Relaxed point defects in Ga2KNaO4 (P2221)

Each is one defect in a periodic cell, named by the atoms that it adds and removes. Nearby atoms may have rearranged, and its site needn't be the most stable one. Unless it was free, the lattice is the bulk crystal's, which may come from another functional.

Zn in place of one Ga atom (Ga15K8Na8O32Zn, charge -1), relaxed in r2SCAN:
64
Lattice="-5.4335 -7.562 5.453 5.4335 -7.562 5.453 -5.4335 7.562 5.453" pbc="T T T"
O -0.947 0.023 2.837
K 0.043 -4.735 4.082
Ga -2.718 -2.798 4.077
Ga -0.024 -0.88 4.113
Na -2.734 0.79 4.095
O -1.415 -1.807 4.939
O -3.463 -3.825 5.427
O 1.995 -3.713 5.498
O -4.528 0 5.459
O -3.473 3.782 5.479
O 3.844 -5.937 5.952
O -1.375 -5.793 5.965
O -1.418 1.764 6
Na -2.8 -8.094 6.843
Na 2.803 -8.092 6.787
Zn -5.433 -6.683 6.816
Ga 0 -6.68 6.817
Ga -2.708 -4.808 6.816
Ga 2.707 -4.809 6.816
K -5.433 -2.814 6.817
K 0.002 -2.782 6.816
Na -2.703 -0.797 6.802
Ga -5.435 0.878 6.816
Ga -2.721 2.781 6.836
K -5.433 4.939 6.818
O -4.008 1.718 7.646
O -3.846 -5.934 7.682
O 1.374 -5.793 7.668
O -1.996 -3.706 8.131
O -0.895 -0.025 8.145
O -1.975 -11.371 8.221
O -0.885 -7.576 8.175
O -7.405 -3.825 8.205
O -6.338 0.003 8.177
O -7.397 3.782 8.151
O 1.437 -9.292 8.721
O -4.032 -1.717 8.707
O -4.001 -9.283 8.754
Ga 0.018 -8.442 9.54
K -5.404 -4.936 9.473
Ga -2.732 -2.757 9.527
Ga -5.452 -0.88 9.548
Ga 0.025 -0.879 9.52
Na -2.718 0.68 9.529
Na -8.132 0.796 9.538
K -0.03 -12.499 9.614
Ga -2.701 -10.321 9.558
Na -2.718 -6.888 9.555
K -0.045 -4.734 9.55
Ga -8.149 -2.797 9.554
O -1.43 -1.722 10.332
O -1.403 -9.28 10.38
O -6.869 -1.734 10.366
O -9.918 0.025 10.795
O -4.54 -7.589 10.943
O -3.46 -3.806 10.865
O -4.547 -0.014 10.911
O -1.43 -5.848 11.437
Ga -2.715 -4.781 12.247
Na -2.728 -8.355 12.285
Ga -5.435 -6.668 12.269
K -5.433 -2.77 12.271
O -4.019 -5.794 13.083
O -4.018 -9.367 14.146

Zn in place of one Ga atom (Ga15K8Na8O32Zn, charge +1), relaxed in r2SCAN:
64
Lattice="-5.4335 -7.562 5.453 5.4335 -7.562 5.453 -5.4335 7.562 5.453" pbc="T T T"
O -0.907 0.16 2.881
K 0.022 -4.807 4.091
Ga -2.73 -2.803 4.059
Ga 0.035 -0.856 4.134
Na -2.786 0.825 4.149
O -1.411 -1.753 4.869
O -4.51 -7.41 5.355
O 2.068 -3.868 5.404
O -3.461 -3.817 5.431
O -3.452 3.705 5.391
O 0.903 -7.587 5.5
O -4.546 -0.039 5.488
O 3.88 -6.056 6.006
O -1.407 -5.864 5.966
O -1.419 1.707 5.98
Na -2.685 -8.231 6.797
Na 2.745 -8.216 6.834
Zn -5.428 -6.71 6.84
Ga 0.003 -6.694 6.838
Ga -2.7 -4.837 6.767
Ga 2.708 -4.841 6.839
K -5.386 -2.675 6.833
K 0.061 -2.73 6.833
Na -2.707 -0.725 6.795
Ga -5.429 0.864 6.84
Ga -2.705 2.762 6.795
K -5.389 4.721 6.831
O -4.005 1.739 7.629
O -3.898 -5.983 7.656
O 1.381 -5.79 7.682
O -7.402 -3.759 8.125
O -2.043 -3.787 8.138
O -0.891 -7.558 8.203
O -6.307 -0.006 8.221
O -0.911 -0.03 8.162
O -7.408 3.754 8.169
O -4.016 -9.283 8.728
O 1.453 -9.266 8.722
O -3.95 -1.656 8.743
Ga -2.693 -10.332 9.511
Ga 0.012 -8.451 9.548
K -5.413 -4.849 9.508
Ga -2.709 -2.761 9.545
Ga -0.015 -0.85 9.539
Na -2.799 0.641 9.484
Na -8.121 0.857 9.483
K -0.093 -12.415 9.608
Na -2.676 -6.917 9.599
K -0.09 -4.811 9.571
Ga -8.111 -2.805 9.551
Ga -5.423 -0.89 9.582
O -1.423 -9.3 10.363
O -6.815 -1.797 10.385
O -1.362 -1.783 10.376
O -3.423 -3.823 10.863
O -4.511 -7.623 10.989
O -1.462 -5.912 11.477
Na -2.652 -8.266 12.29
Ga -5.434 -6.669 12.286
Ga -2.723 -4.805 12.259
K -5.373 -2.8 12.286
O -4.055 -5.768 13.113
O -7.414 -3.76 13.588
O -3.959 -9.234 14.248

Zn in place of one Ga atom (Ga15K8Na8O32Zn, atomic moments summing to 0.9 μB), relaxed in r2SCAN:
64
Lattice="-5.4335 -7.562 5.453 5.4335 -7.562 5.453 -5.4335 7.562 5.453" pbc="T T T"
O -0.924 0.127 2.882
K 0.017 -4.78 4.1
Ga -2.72 -2.808 4.073
Ga 0.005 -0.87 4.13
Na -2.771 0.828 4.134
O -1.398 -1.802 4.903
O -3.469 -3.841 5.419
O 2.034 -3.82 5.427
O -3.452 3.71 5.397
O 0.895 -7.59 5.502
O -4.538 -0.037 5.492
O 3.863 -6.034 5.986
O -1.404 -5.852 5.971
O -1.424 1.707 5.996
Na -2.713 -8.179 6.803
Na 2.774 -8.181 6.832
Zn -5.43 -6.701 6.841
Ga 0.003 -6.682 6.84
Ga -2.708 -4.828 6.79
Ga 2.714 -4.833 6.818
K 0.06 -2.758 6.831
K -5.381 -2.706 6.833
Na -2.68 -0.752 6.789
Ga -5.43 0.866 6.84
Ga -2.708 2.768 6.804
K -5.384 4.771 6.832
O -4.015 1.748 7.637
O -3.886 -5.956 7.679
O 1.375 -5.773 7.68
O -7.387 -3.779 8.132
O -2.015 -3.742 8.116
O -0.883 -7.556 8.207
O -6.314 -0.004 8.218
O -0.899 -0.029 8.172
O -7.406 3.764 8.155
O -4.01 -9.275 8.737
O 1.456 -9.274 8.728
O -3.957 -1.654 8.74
Ga -2.703 -10.331 9.527
K -5.419 -4.88 9.504
Ga -8.122 -2.808 9.531
Ga -2.698 -2.759 9.529
Ga 0.02 -0.862 9.543
Na -2.774 0.641 9.504
Na -8.138 0.851 9.496
K -0.089 -12.45 9.614
Ga 0.018 -8.453 9.551
Na -2.702 -6.925 9.582
K -0.092 -4.786 9.564
Ga -5.429 -0.892 9.582
O -1.413 -9.302 10.366
O -6.823 -1.802 10.379
O -1.359 -1.782 10.367
O -3.424 -3.821 10.849
O -9.926 0.12 10.812
O -4.522 -7.623 10.981
O -1.458 -5.908 11.467
Ga -2.721 -4.798 12.248
Na -2.673 -8.3 12.289
Ga -5.433 -6.681 12.287
K -5.376 -2.798 12.286
O -4.05 -5.767 13.1
O -7.414 -3.763 13.603
O -3.968 -9.275 14.201
